Relaxed crystal structures

Rb2HgSnTe4 (I-42m), relaxed in PBE:
{"group": "I-42m", "cell": {"a": 9.039, "c": 7.579}, "sites": [["Rb", "4c", 0, 0.5, 0], ["Hg", "2a", 0, 0, 0], ["Sn", "2b", 0, 0, 0.5], ["Te", "8i", 0.1688, 0.1688, 0.2627]]}

HgAl2Te4 (I-4), relaxed in PBE:
{"group": "I-4", "cell": {"a": 6.289, "c": 11.928}, "sites": [["Hg", "2a", 0, 0, 0], ["Al", "2b", 0, 0, 0.5], ["Al", "2c", 0, 0.5, 0.25], ["Te", "8g", 0.2739, 0.2571, 0.1382]]}

Cs2HgTe2 (I4/mmm), no spin, relaxed in PBE:
{"group": "I4/mmm", "cell": {"a": 5.599, "c": 18.861}, "sites": [["Hg", "2a", 0, 0, 0], ["Te", "4e", 0, 0, 0.1398], ["Cs", "4e", 0, 0, 0.3464]]}

Hg2ZnTe2Cl2 (I212121), relaxed in PBE:
{"group": "I2_12_12_1", "cell": {"a": 10.647, "b": 9.149, "c": 9.433}, "sites": [["Zn", "4a", 0.3548, 0, 0.25], ["Hg", "4b", 0.25, 0.2903, 0], ["Hg", "4c", 0, 0.25, 0.2988], ["Te", "8d", 0.2518, 0.2694, 0.2842], ["Cl", "8d", 1.0277, 0.0192, 0.9548]]}

Rb4MgHgTe4 (I222), relaxed in PBE:
{"group": "I222", "cell": {"a": 7.805, "b": 14.897, "c": 7.361}, "sites": [["Hg", "2a", 0, 0, 0], ["Mg", "2c", 0, 0, 0.5], ["Te", "8k", 0.1972, 0.1074, 0.2581], ["Rb", "8k", 0.1783, 0.358, 0.2583]]}

CsHg2AlTe4 (I-42d), relaxed in PBE:
{"group": "I-42d", "cell": {"a": 12.272, "c": 9.633}, "sites": [["Al", "4a", 0, 0, 0], ["Cs", "4b", 0, 0, 0.5], ["Hg", "8d", 0.1609, 0.25, 0.125], ["Te", "16e", 0.178, 0.0329, 0.1493]]}

Cs2MgHg2Te4 (I-42d), relaxed in PBE:
{"group": "I-42d", "cell": {"a": 16.517, "c": 8.319}, "sites": [["Mg", "4a", 0, 0, 0], ["Cs", "8d", 0.4987, 0.25, 0.125], ["Hg", "8d", 0.0576, 0.25, 0.125], ["Te", "16e", 0.0508, 0.1038, 0.254]]}

HgTe (P3121), relaxed in PBE:
{"group": "P3_121", "cell": {"a": 4.744, "c": 10.405}, "sites": [["Hg", "3a", 0.6863, 0, "1/3"], ["Te", "3b", 0.5109, 0, "5/6"]]}

KHg2AlTe4 (I-42d), relaxed in PBE:
{"group": "I-42d", "cell": {"a": 11.979, "c": 9.146}, "sites": [["Al", "4a", 0, 0, 0], ["K", "4b", 0, 0, 0.5], ["Hg", "8d", 0.1673, 0.25, 0.125], ["Te", "16e", 0.1808, 0.0283, 0.1629]]}
